Relaxed structures from a DFT study of P on Ge's site next to P on Si's site in SiGe (F-43m)

They can include metastable forms and reference structures, such as a clean host or a free molecule. Learned potentials proposed many of the starting structures, and made any amorphous part.

A periodic cell (Ge127P2Si127), relaxed in DD-r2SCAN (7.7% exact exchange):
256
Lattice="-11.077 11.077 11.077 11.077 -11.077 11.077 11.077 11.077 -11.077" pbc="T T T"
Si 9.691 9.695 -9.688
Ge 8.309 8.308 -8.305
Si 6.926 9.692 -6.919
Ge 13.844 5.54 -5.535
Ge 5.539 8.304 -5.54
Ge 11.078 8.306 -5.535
Ge 8.316 11.075 -5.531
Ge 5.543 13.844 -5.54
Si 6.924 6.907 -4.169
Si 4.155 9.689 -4.155
Si 6.926 12.46 -4.152
Si 4.159 15.222 -4.151
Si 15.23 4.167 -4.142
Si 12.464 6.926 -4.148
Si 9.705 9.692 -4.142
Ge 5.535 5.518 -2.789
Ge 11.074 5.536 -2.773
Ge 8.307 8.297 -2.778
Ge 5.54 11.074 -2.77
Ge 2.778 13.841 -2.773
Ge 2.76 19.376 -2.751
Ge 5.537 16.594 -2.747
Si 4.153 1.387 -1.385
Si 20.755 1.388 -1.371
Si 1.384 4.157 -1.386
Si 6.921 4.152 -1.388
Si 12.461 4.155 -1.387
Si 4.153 6.912 -1.397
Si 9.693 6.923 -1.387
Si 6.924 9.685 -1.39
Si 4.156 12.457 -1.383
Si 1.404 15.241 -1.395
Si 6.926 15.217 -1.371
Ge 2.77 0.005 0.003
Ge 19.376 0.001 0.008
Ge -0.002 2.773 0.002
Ge 5.535 2.772 0
Ge 11.075 2.768 -0.003
Ge 16.612 2.769 -0.002
Ge 2.758 5.547 0
Ge 8.306 5.537 -0.003
Ge 13.843 5.541 0.003
Ge 5.536 8.3 -0.008
Ge 11.079 8.305 0.003
Ge 2.769 11.074 -0.001
Ge 8.307 11.074 -0.002
Ge 5.539 13.838 0.008
Ge 0.026 13.862 -0.016
Ge 2.778 16.619 0.006
Ge 0.003 19.394 0.006
Si 4.16 -1.378 1.385
Si 1.383 1.388 1.387
Si 6.919 1.382 1.383
Si 12.46 1.383 1.382
Si 17.996 1.386 1.388
Si 9.678 4.14 1.382
Si -1.387 4.158 1.387
Si 4.146 4.16 1.384
Si 15.23 4.154 1.383
Si 1.368 6.939 1.384
Si 6.921 6.922 1.382
Si 12.43 6.892 1.387
Si 4.153 9.689 1.381
Si 9.692 9.692 1.383
Si 1.388 12.466 1.38
Si 6.924 12.459 1.388
Si 4.156 15.23 1.389
Si -1.333 15.283 1.35
Si 1.404 18.02 1.385
Ge 2.781 -2.756 2.772
Ge 0.001 0.002 2.773
Ge 5.54 0.002 2.772
Ge 11.078 -0.003 2.768
Ge 16.617 -0.002 2.767
Ge -2.767 2.769 2.773
Ge 2.761 2.778 2.771
Ge 8.299 2.761 2.769
Ge 13.847 2.767 2.765
Ge 5.535 5.54 2.768
Ge 11.055 5.517 2.77
Ge 16.61 5.537 2.774
Ge -0.021 5.559 2.772
Ge 2.765 8.309 2.768
Ge 8.304 8.31 2.765
Ge 13.793 8.255 2.795
Ge 0.001 11.082 2.765
Ge 5.536 11.079 2.767
Ge 11.075 11.072 2.774
Ge 2.769 13.848 2.772
Ge 0.027 16.643 2.767
Si 15.237 1.384 4.147
Si 12.458 4.145 4.149
Si 9.683 6.92 4.149
Si 6.922 9.699 4.147
Si -1.418 12.462 4.11
Si 4.155 -4.153 4.157
Si 1.385 -1.383 4.157
Si 6.926 -1.388 4.154
Si 12.462 -1.388 4.153
Si -1.38 1.386 4.162
Si 4.15 1.388 4.154
Si 9.691 1.38 4.151
Si -4.152 4.154 4.155
Si 1.373 4.167 4.155
Si 6.918 4.153 4.151
Si 4.15 6.924 4.153
Si 15.215 6.902 4.169
Si -1.417 6.955 4.151
Si 1.381 9.695 4.152
Si 12.44 9.677 4.169
Si 4.153 12.465 4.158
Si 1.381 15.233 4.153
Si -1.383 17.998 4.153
Ge 8.307 -5.53 5.55
Ge 5.539 -2.768 5.543
Ge 11.078 -2.773 5.54
Ge 2.77 0.002 5.543
Ge 8.309 -0.003 5.538
Ge 13.859 -0.003 5.526
Ge 0.008 2.769 5.55
Ge 5.535 2.771 5.538
Ge 11.08 2.764 5.53
Ge -2.772 5.541 5.541
Ge 2.765 5.54 5.54
Ge 8.302 5.542 5.53
Ge 13.837 5.52 5.547
Ge -0.009 8.313 5.534
Ge 5.535 8.321 5.526
Ge 11.058 8.299 5.547
Ge -2.822 11.08 5.493
Ge 2.765 11.079 5.537
Ge 8.304 11.082 5.537
Ge -0.026 13.843 5.515
Ge 5.536 13.855 5.546
Ge -2.774 16.59 5.515
Ge -5.564 8.255 5.592
Si 9.693 -6.92 6.924
Si 12.464 -4.16 6.921
Si 6.924 -4.138 6.94
Si 4.156 -1.382 6.927
Si 9.694 -1.383 6.926
Si 1.4 1.386 6.94
Si 6.927 1.389 6.919
Si 12.481 1.385 6.904
Si -1.382 4.155 6.924
Si 4.155 4.156 6.926
Si 9.702 4.164 6.903
Si 1.378 6.926 6.921
Si 6.922 6.943 6.904
Si 12.46 6.922 6.925
Si -6.939 9.677 6.945
Si -1.417 9.696 6.892
Si 4.15 9.694 6.922
Si 9.683 9.698 6.926
Si -4.159 12.458 6.923
Si 1.368 12.463 6.908
Si 6.921 12.465 6.925
Si -1.39 15.226 6.918
Si -4.157 6.892 6.955
Ge 8.306 -8.304 8.309
Ge 5.535 -5.518 8.329
Ge 11.074 -5.534 8.31
Ge 2.774 -2.764 8.317
Ge 13.844 -2.773 8.307
Ge 8.304 -2.746 8.333
Ge 0.02 -0.003 8.329
Ge 5.543 0.005 8.307
Ge 11.105 0.003 8.28
Ge -2.767 2.768 8.309
Ge 2.792 2.766 8.333
Ge 8.323 2.785 8.281
Ge 0.004 5.536 8.31
Ge 11.079 5.541 8.306
Ge 5.541 5.566 8.28
Ge -2.772 8.305 8.306
Ge 2.765 8.306 8.307
Ge 8.302 8.317 8.304
Ge -5.544 11.072 8.31
Ge -0.021 11.075 8.288
Ge 5.535 11.079 8.307
Ge 11.055 11.076 8.33
Ge -2.773 13.843 8.306
Ge 2.758 13.846 8.299
Si 9.744 1.419 9.64
Si 6.957 4.206 9.641
Si 6.921 -6.919 9.695
Si 4.157 -4.122 9.725
Si 9.687 -4.148 9.697
Si 1.416 -1.381 9.725
Si 12.459 -1.383 9.69
Si 6.923 -1.34 9.726
Si -1.381 1.383 9.695
Si 4.198 1.385 9.726
Si 1.39 4.149 9.697
Si -6.918 6.92 9.701
Si -1.382 6.923 9.691
Si 4.155 6.921 9.69
Si 9.702 6.943 9.682
Si -9.696 9.698 9.701
Si -4.152 9.692 9.692
Si 1.373 9.692 9.68
Si 6.918 9.695 9.694
Si -1.387 12.46 9.689
Si 4.146 12.463 9.687
Ge 8.356 0.097 11.028
Ge 5.635 2.818 11.029
Ge 8.304 -5.536 11.08
Ge 5.541 -2.723 11.13
Ge 11.051 -2.746 11.081
Ge 2.815 0.003 11.13
Ge 0.002 2.766 11.08
Ge -2.766 5.537 11.079
Ge 2.792 5.513 11.081
Ge 8.323 5.565 11.061
Ge -5.534 8.309 11.08
Ge 0.008 8.297 11.077
Ge 5.535 8.308 11.076
Ge -2.767 11.074 11.077
Ge 2.761 11.075 11.069
P 7.034 1.496 12.351
Si 6.919 -4.153 12.466
Si 9.659 -1.34 12.461
Si 1.385 1.381 12.466
Si 4.198 4.121 12.461
Si -1.381 4.152 12.464
Si -4.151 6.922 12.464
Si 1.4 6.907 12.461
Si 6.927 6.927 12.457
Si -1.38 9.685 12.461
Si 4.15 9.692 12.458
Si 4.123 -1.414 12.589
Ge 8.356 2.818 13.75
Ge 8.255 -2.723 13.844
Ge 2.815 2.717 13.844
Ge -2.77 2.772 13.85
Ge -5.537 5.54 13.85
Ge 0.02 5.518 13.849
Ge 5.543 5.54 13.842
Ge -2.761 8.3 13.848
Ge 2.77 8.304 13.845
P 5.316 -0.221 14.068
Si -1.385 1.387 15.232
Si 1.416 4.122 15.228
Si 6.923 4.121 15.187
Si -4.153 4.16 15.239
Si -1.373 6.912 15.232
Si 4.156 6.92 15.229
Si 6.796 -1.414 15.261
Si 4.123 1.258 15.261
Ge 5.541 2.717 16.57
Ge 0.002 2.767 16.618
Ge 2.774 5.53 16.611
Ge 2.716 -0.025 16.669
Si 1.353 1.382 18.032
Si 4.157 4.122 17.969
Ge 2.766 2.767 19.383

A periodic cell (Ge127P2Si127, charge +1, net moment 1 μB), relaxed in r2SCAN:
256
Lattice="-11.0935 11.0935 11.0935 11.0935 -11.0935 11.0935 11.0935 11.0935 -11.0935" pbc="T T T"
Si 9.705 9.71 -9.704
Ge 8.32 8.324 -8.317
Si 9.705 6.933 -6.934
Si 15.252 6.933 -6.932
Si 6.934 9.709 -6.929
Si 12.478 9.706 -6.932
Si 6.934 15.25 -6.932
Ge 13.865 5.548 -5.544
Ge 5.547 8.32 -5.546
Ge 11.093 8.319 -5.544
Ge 8.326 11.093 -5.54
Ge 5.548 13.863 -5.547
Si 15.251 4.169 -4.151
Si 6.931 6.924 -4.169
Si 12.48 6.934 -4.157
Si 4.159 9.706 -4.159
Si 9.715 9.706 -4.151
Si 6.934 12.479 -4.159
Si 4.163 15.248 -4.158
Ge 8.319 2.774 -2.77
Ge 5.545 5.531 -2.788
Ge 11.092 5.546 -2.774
Ge 8.32 8.313 -2.778
Ge 5.547 11.091 -2.774
Ge 2.778 13.863 -2.775
Ge 5.544 16.635 -2.768
Ge 2.764 19.405 -2.758
Si 4.158 1.389 -1.383
Si 9.705 1.385 -1.386
Si 6.931 4.16 -1.386
Si 12.478 4.161 -1.388
Si 18.024 4.16 -1.386
Si 4.158 6.924 -1.396
Si 9.707 6.933 -1.388
Si 1.385 9.708 -1.386
Si 6.932 9.701 -1.391
Si 4.162 12.478 -1.386
Si 9.706 12.479 -1.386
Si 1.401 15.262 -1.395
Ge 2.773 0.003 0.004
Ge 8.321 -0.002 0.002
Ge 19.411 0.001 0.002
Ge -0.001 2.774 0
Ge 5.544 2.776 0.002
Ge 11.093 2.773 0
Ge 16.637 2.771 -0.002
Ge 8.319 5.547 0
Ge 13.866 5.547 0.003
Ge 2.765 5.552 -0.001
Ge 5.545 8.314 -0.007
Ge 11.093 8.32 0.003
Ge 2.776 11.091 -0.001
Ge 8.317 11.092 -0.002
Ge 0.023 13.876 -0.009
Ge 5.546 13.865 0.002
Ge 2.778 16.642 0.005
Ge 0.001 19.42 0.005
Si 4.161 -1.384 1.388
Si 15.249 -1.385 1.385
Si 1.384 1.389 1.389
Si 6.932 1.386 1.387
Si 12.478 1.385 1.385
Si 18.025 1.387 1.388
Si -1.388 4.16 1.388
Si 4.153 4.164 1.387
Si 9.703 4.157 1.385
Si 15.252 4.157 1.385
Si 1.376 6.943 1.388
Si 6.931 6.932 1.385
Si 12.471 6.925 1.385
Si 4.161 9.703 1.385
Si 9.702 9.706 1.385
Si 1.394 12.483 1.385
Si 6.932 12.48 1.388
Si 4.162 15.253 1.389
Si 1.393 18.034 1.385
Ge 2.776 -2.769 2.776
Ge 13.865 -2.773 2.773
Ge -0.001 0.002 2.776
Ge 5.546 0.001 2.774
Ge 11.093 -0.002 2.772
Ge 16.64 -0.001 2.773
Ge -2.772 2.771 2.776
Ge 2.766 2.78 2.774
Ge 8.317 2.772 2.773
Ge 13.866 2.77 2.771
Ge 5.543 5.547 2.772
Ge 11.087 5.541 2.775
Ge 16.636 5.54 2.777
Ge -0.017 5.561 2.774
Ge 2.772 8.32 2.773
Ge 8.316 8.321 2.771
Ge 13.842 8.296 2.805
Ge 0.009 11.095 2.772
Ge 5.545 11.094 2.773
Ge 11.086 11.091 2.777
Ge 2.776 13.868 2.776
Ge 0.009 16.651 2.776
Si -1.4 12.469 4.138
Si 15.251 -4.156 4.162
Si 6.934 -1.39 4.158
Si 12.478 -1.387 4.161
Si -1.384 1.387 4.166
Si 4.155 1.389 4.158
Si 9.705 1.384 4.157
Si 15.255 1.386 4.158
Si 1.376 4.169 4.162
Si 6.93 4.16 4.157
Si 12.478 4.154 4.156
Si 4.158 6.932 4.161
Si 9.7 6.932 4.156
Si 15.242 6.911 4.17
Si -1.409 6.955 4.162
Si 1.389 9.705 4.162
Si 6.931 9.709 4.158
Si 12.457 9.697 4.17
Si 4.161 12.482 4.164
Si 9.702 12.482 4.161
Si 1.385 15.253 4.159
Ge 5.546 -2.774 5.547
Ge 11.093 -2.776 5.548
Ge 2.772 0.001 5.547
Ge 8.32 -0.003 5.543
Ge 13.87 -0.002 5.543
Ge 5.543 2.774 5.543
Ge 11.094 2.769 5.541
Ge -2.777 5.547 5.547
Ge 2.769 5.548 5.548
Ge 8.315 5.548 5.541
Ge -0.005 8.323 5.544
Ge 5.543 8.324 5.543
Ge -2.812 11.101 5.522
Ge 2.772 11.094 5.548
Ge 8.316 11.096 5.546
Ge -0.016 13.868 5.535
Ge -2.774 16.625 5.535
Ge 8.32 -5.542 5.554
Ge 0.004 2.774 5.554
Ge 13.857 5.532 5.555
Ge 11.077 8.312 5.555
Ge 5.545 13.874 5.554
Si 9.707 -6.932 6.934
Si 6.931 -4.15 6.944
Si 12.48 -4.163 6.933
Si 4.157 -1.388 6.93
Si 9.705 -1.385 6.934
Si 1.395 1.386 6.944
Si 6.935 1.389 6.925
Si 12.486 1.389 6.927
Si -1.386 4.161 6.934
Si 4.16 4.16 6.934
Si 9.714 4.169 6.918
Si -4.16 6.925 6.942
Si 1.383 6.934 6.933
Si 6.934 6.941 6.927
Si 12.478 6.932 6.935
Si -1.409 9.705 6.912
Si 4.158 9.706 6.935
Si 9.7 9.711 6.935
Si -4.163 12.478 6.943
Si 1.376 12.479 6.924
Si 6.931 12.482 6.935
Si -1.391 15.251 6.933
Si -6.945 9.697 6.956
Ge 8.319 -8.319 8.32
Ge 5.545 -5.532 8.336
Ge 11.092 -5.545 8.321
Ge 2.775 -2.771 8.324
Ge 8.32 -2.761 8.335
Ge 13.865 -2.776 8.32
Ge 0.013 0 8.336
Ge 5.547 0.002 8.31
Ge 11.103 -0.002 8.31
Ge -2.774 2.774 8.32
Ge 2.785 2.774 8.335
Ge 8.328 2.783 8.296
Ge 0 5.546 8.321
Ge 11.093 5.548 8.319
Ge 5.543 5.557 8.31
Ge -2.777 8.32 8.32
Ge 2.769 8.319 8.32
Ge 8.315 8.326 8.319
Ge -5.551 11.091 8.327
Ge -0.017 11.093 8.306
Ge 5.544 11.095 8.32
Ge 11.087 11.092 8.326
Ge -8.321 13.864 8.32
Ge 2.765 13.868 8.315
Si 9.703 -9.705 9.71
Si 12.478 -6.932 9.706
Si 9.703 -4.159 9.71
Si 4.157 -4.139 9.729
Si 1.407 -1.388 9.729
Si 6.921 -1.364 9.72
Si 4.182 1.376 9.72
Si 9.735 1.421 9.678
Si -4.159 4.157 9.71
Si 1.386 4.157 9.71
Si 6.967 4.189 9.678
Si -6.93 6.932 9.713
Si -1.386 6.933 9.706
Si 4.16 6.933 9.708
Si 9.714 6.949 9.698
Si -9.709 9.711 9.713
Si -4.159 9.706 9.71
Si 1.377 9.706 9.698
Si 6.93 9.71 9.708
Si 4.153 12.48 9.703
Ge 8.319 -5.55 11.093
Ge 11.077 -2.761 11.093
Ge 5.554 -2.748 11.131
Ge 2.798 0.008 11.131
Ge 8.353 0.039 11.06
Ge -0.005 2.774 11.093
Ge 5.585 2.808 11.06
Ge -2.774 5.547 11.094
Ge 2.785 5.532 11.093
Ge 8.328 5.571 11.085
Ge -5.545 8.321 11.097
Ge 0.004 8.313 11.093
Ge 5.543 8.324 11.093
Ge 2.766 11.093 11.087
P 7.007 1.462 12.406
Si 9.735 4.189 12.446
Si 6.93 -4.169 12.482
Si 9.693 -1.364 12.492
Si 1.377 1.385 12.482
Si 4.182 4.148 12.492
Si -1.388 4.16 12.482
Si -4.159 6.933 12.482
Si 1.395 6.924 12.482
Si 6.935 6.942 12.478
Si -1.384 9.701 12.48
Si 4.153 -1.393 12.562
Ge 8.353 2.808 13.828
Ge 8.282 -2.748 13.859
Ge 2.798 2.736 13.859
Ge -2.777 2.776 13.869
Ge -5.546 5.547 13.869
Ge 0.013 5.531 13.867
Ge 5.547 5.558 13.866
Ge -2.768 8.314 13.868
P 5.437 -0.108 13.976
Si 6.921 4.148 15.231
Si 6.851 -1.393 15.26
Si 4.153 1.306 15.26
Si 1.407 4.139 15.255
Si -4.161 4.164 15.259
Si -1.379 6.924 15.255
Ge 5.554 2.736 16.615
Ge -0.001 2.771 16.64
Ge 2.775 5.543 16.638
Ge 5.515 -2.797 16.665
Ge 2.748 -0.031 16.664
Si 1.377 1.388 18.036
Si 4.157 4.139 18.006

A periodic cell (Ge127P2Si127), relaxed in r2SCAN:
256
Lattice="-11.0935 11.0935 11.0935 11.0935 -11.0935 11.0935 11.0935 11.0935 -11.0935" pbc="T T T"
Si 9.705 9.71 -9.702
Ge 8.321 8.321 -8.317
Si 6.937 9.707 -6.929
Ge 13.865 5.548 -5.543
Ge 5.548 8.316 -5.548
Ge 11.094 8.319 -5.543
Ge 8.328 11.092 -5.539
Ge 5.551 13.864 -5.548
Si 6.934 6.917 -4.175
Si 12.482 6.936 -4.154
Si 4.161 9.704 -4.161
Si 6.936 12.478 -4.158
Si 4.165 15.245 -4.157
Si 15.252 4.173 -4.148
Si 9.719 9.706 -4.148
Ge 5.544 5.526 -2.793
Ge 11.091 5.545 -2.777
Ge 8.32 8.309 -2.782
Ge 5.548 11.09 -2.774
Ge 2.781 13.861 -2.777
Ge 5.546 16.619 -2.752
Ge 2.764 19.405 -2.755
Si 4.159 1.389 -1.387
Si 20.786 1.39 -1.373
Si 1.386 4.163 -1.388
Si 6.931 4.158 -1.39
Si 12.479 4.162 -1.389
Si 4.159 6.922 -1.399
Si 9.708 6.933 -1.389
Si 6.934 9.7 -1.392
Si 4.163 12.476 -1.385
Si 6.936 15.24 -1.373
Si 1.406 15.264 -1.397
Ge 2.775 0.005 0.003
Ge 19.405 0.001 0.008
Ge -0.002 2.777 0.002
Ge 5.543 2.776 0.001
Ge 11.092 2.772 -0.003
Ge 16.636 2.773 -0.002
Ge 8.318 5.546 -0.003
Ge 13.864 5.549 0.002
Ge 2.762 5.556 0
Ge 5.544 8.313 -0.008
Ge 11.095 8.318 0.002
Ge 2.773 11.091 -0.001
Ge 8.319 11.09 -0.002
Ge 0.026 13.883 -0.015
Ge 5.547 13.859 0.008
Ge 2.781 16.644 0.006
Ge 0.003 19.422 0.006
Si 4.166 -1.38 1.388
Si 1.385 1.39 1.389
Si 6.93 1.384 1.386
Si 12.478 1.385 1.384
Si 18.023 1.388 1.39
Si 9.693 4.147 1.384
Si -1.389 4.164 1.389
Si 4.152 4.166 1.386
Si 15.252 4.16 1.385
Si 1.37 6.949 1.386
Si 6.931 6.932 1.384
Si 12.449 6.903 1.389
Si 4.16 9.703 1.383
Si 9.707 9.706 1.385
Si 1.391 12.485 1.382
Si 6.934 12.477 1.39
Si -1.336 15.304 1.352
Si 4.163 15.252 1.391
Si 1.406 18.046 1.387
Ge 2.785 -2.761 2.776
Ge 0.001 0.002 2.777
Ge 5.549 0.002 2.776
Ge 11.094 -0.003 2.772
Ge 16.642 -0.002 2.771
Ge -2.771 2.773 2.777
Ge 2.765 2.782 2.775
Ge 8.312 2.766 2.773
Ge 13.868 2.771 2.769
Ge 5.543 5.548 2.772
Ge 11.072 5.526 2.774
Ge 16.635 5.545 2.778
Ge -0.021 5.567 2.776
Ge 2.769 8.322 2.772
Ge 8.317 8.322 2.769
Ge 13.815 8.269 2.799
Ge 0.001 11.098 2.769
Ge 5.544 11.096 2.771
Ge 11.091 11.089 2.778
Ge 2.773 13.868 2.776
Ge 0.027 16.667 2.77
Si -1.419 12.481 4.117
Si 4.161 -4.159 4.163
Si 1.387 -1.385 4.163
Si 6.937 -1.39 4.16
Si 12.481 -1.389 4.159
Si -1.382 1.388 4.168
Si 4.156 1.391 4.16
Si 9.705 1.382 4.157
Si 15.26 1.386 4.154
Si -4.159 4.16 4.161
Si 1.375 4.173 4.161
Si 6.929 4.159 4.157
Si 12.477 4.152 4.155
Si 4.157 6.935 4.159
Si 9.698 6.931 4.155
Si 15.238 6.912 4.175
Si -1.419 6.965 4.157
Si 1.383 9.709 4.158
Si 6.932 9.714 4.154
Si 12.458 9.692 4.175
Si 4.16 12.484 4.164
Si 1.384 15.256 4.159
Si -1.385 18.024 4.159
Ge 11.094 -2.777 5.549
Ge 8.321 -0.003 5.547
Ge 13.879 -0.003 5.535
Ge 5.544 2.775 5.547
Ge 11.097 2.768 5.538
Ge -2.776 5.549 5.55
Ge 2.77 5.548 5.549
Ge 8.314 5.551 5.538
Ge -0.009 8.325 5.542
Ge 5.544 8.333 5.535
Ge -2.826 11.097 5.502
Ge 2.769 11.095 5.546
Ge 8.317 11.098 5.545
Ge -0.026 13.863 5.524
Ge -2.777 16.615 5.524
Ge 8.32 -5.538 5.558
Ge 5.548 -2.772 5.551
Ge 2.774 0.002 5.551
Ge 0.008 2.773 5.558
Ge 13.858 5.529 5.555
Ge -5.573 8.269 5.599
Ge 11.075 8.312 5.555
Ge 5.544 13.876 5.555
Si 9.708 -6.93 6.934
Si 12.482 -4.166 6.931
Si 4.162 -1.384 6.937
Si 9.709 -1.385 6.936
Si 6.938 1.391 6.929
Si 12.499 1.387 6.914
Si -1.384 4.162 6.934
Si 4.161 4.162 6.936
Si 9.716 4.17 6.914
Si 1.38 6.936 6.931
Si 12.479 6.932 6.935
Si 6.933 6.953 6.914
Si -1.419 9.71 6.902
Si 4.157 9.708 6.932
Si 9.698 9.712 6.937
Si -4.164 12.476 6.933
Si 1.37 12.481 6.918
Si 6.931 12.484 6.935
Si -1.392 15.249 6.928
Si 6.934 -4.144 6.95
Si 1.402 1.388 6.95
Si -4.163 6.903 6.964
Si -6.949 9.692 6.955
Ge 8.318 -8.317 8.322
Ge 5.544 -5.527 8.341
Ge 11.091 -5.542 8.323
Ge 2.778 -2.768 8.329
Ge 8.316 -2.75 8.345
Ge 13.865 -2.777 8.319
Ge 0.02 -0.002 8.341
Ge 5.551 0.005 8.319
Ge 11.12 0.003 8.293
Ge -2.771 2.772 8.322
Ge 2.796 2.77 8.345
Ge 8.335 2.789 8.294
Ge 0.004 5.545 8.323
Ge 11.095 5.549 8.318
Ge 5.55 5.574 8.293
Ge -2.776 8.318 8.318
Ge 2.77 8.319 8.319
Ge 8.314 8.329 8.317
Ge -5.552 11.089 8.322
Ge -0.021 11.091 8.3
Ge 5.543 11.096 8.319
Ge 11.072 11.093 8.342
Ge -2.777 13.864 8.318
Ge 2.762 13.867 8.312
Si 6.931 -6.93 9.709
Si 9.702 -4.154 9.712
Si 4.163 -4.129 9.739
Si 1.418 -1.383 9.739
Si 12.477 -1.385 9.705
Si 6.933 -1.343 9.739
Si -1.384 1.385 9.709
Si 4.203 1.387 9.739
Si 9.757 1.421 9.656
Si 1.392 4.156 9.712
Si 6.968 4.211 9.656
Si -6.928 6.931 9.716
Si -1.384 6.933 9.706
Si 4.161 6.931 9.705
Si 9.716 6.954 9.697
Si -9.71 9.712 9.715
Si -4.159 9.706 9.707
Si 1.375 9.706 9.694
Si 6.929 9.71 9.708
Si -1.389 12.478 9.704
Si 4.152 12.481 9.701
Ge 8.368 0.095 11.045
Ge 5.641 2.822 11.045
Ge 8.317 -5.544 11.097
Ge 11.068 -2.75 11.097
Ge 5.55 -2.728 11.146
Ge 2.818 0.003 11.146
Ge 0.002 2.771 11.097
Ge -2.771 5.546 11.095
Ge 2.796 5.522 11.097
Ge 8.335 5.573 11.078
Ge -5.542 8.322 11.097
Ge 0.008 8.309 11.094
Ge 5.544 8.321 11.092
Ge -2.771 11.09 11.094
Ge 2.765 11.092 11.085
P 7.037 1.491 12.376
Si 6.929 -4.16 12.484
Si 9.674 -1.343 12.48
Si 1.387 1.383 12.484
Si 4.203 4.128 12.48
Si -1.384 4.158 12.482
Si -4.157 6.932 12.482
Si 1.402 6.917 12.48
Si 6.938 6.938 12.476
Si -1.382 9.7 12.479
Si 4.156 9.707 12.477
Si 4.13 -1.416 12.606
Ge 8.368 2.822 13.772
Ge 8.268 -2.728 13.864
Ge 2.818 2.721 13.864
Ge -2.774 2.776 13.87
Ge -5.545 5.548 13.87
Ge 0.02 5.526 13.87
Ge 5.551 5.548 13.862
Ge -2.765 8.313 13.869
Ge 2.774 8.316 13.866
P 5.328 -0.218 14.085
Si 6.933 4.128 15.21
Si 6.807 -1.416 15.283
Si 4.13 1.261 15.283
Si -1.387 1.389 15.255
Si 1.418 4.128 15.251
Si -4.159 4.166 15.261
Si -1.374 6.922 15.255
Si 4.162 6.93 15.251
Ge 5.55 2.721 16.595
Ge 0.002 2.771 16.643
Ge 2.778 5.538 16.636
Ge 2.721 -0.026 16.692
Si 4.163 4.128 17.996
Si 1.356 1.384 18.058
Ge 2.77 2.771 19.412
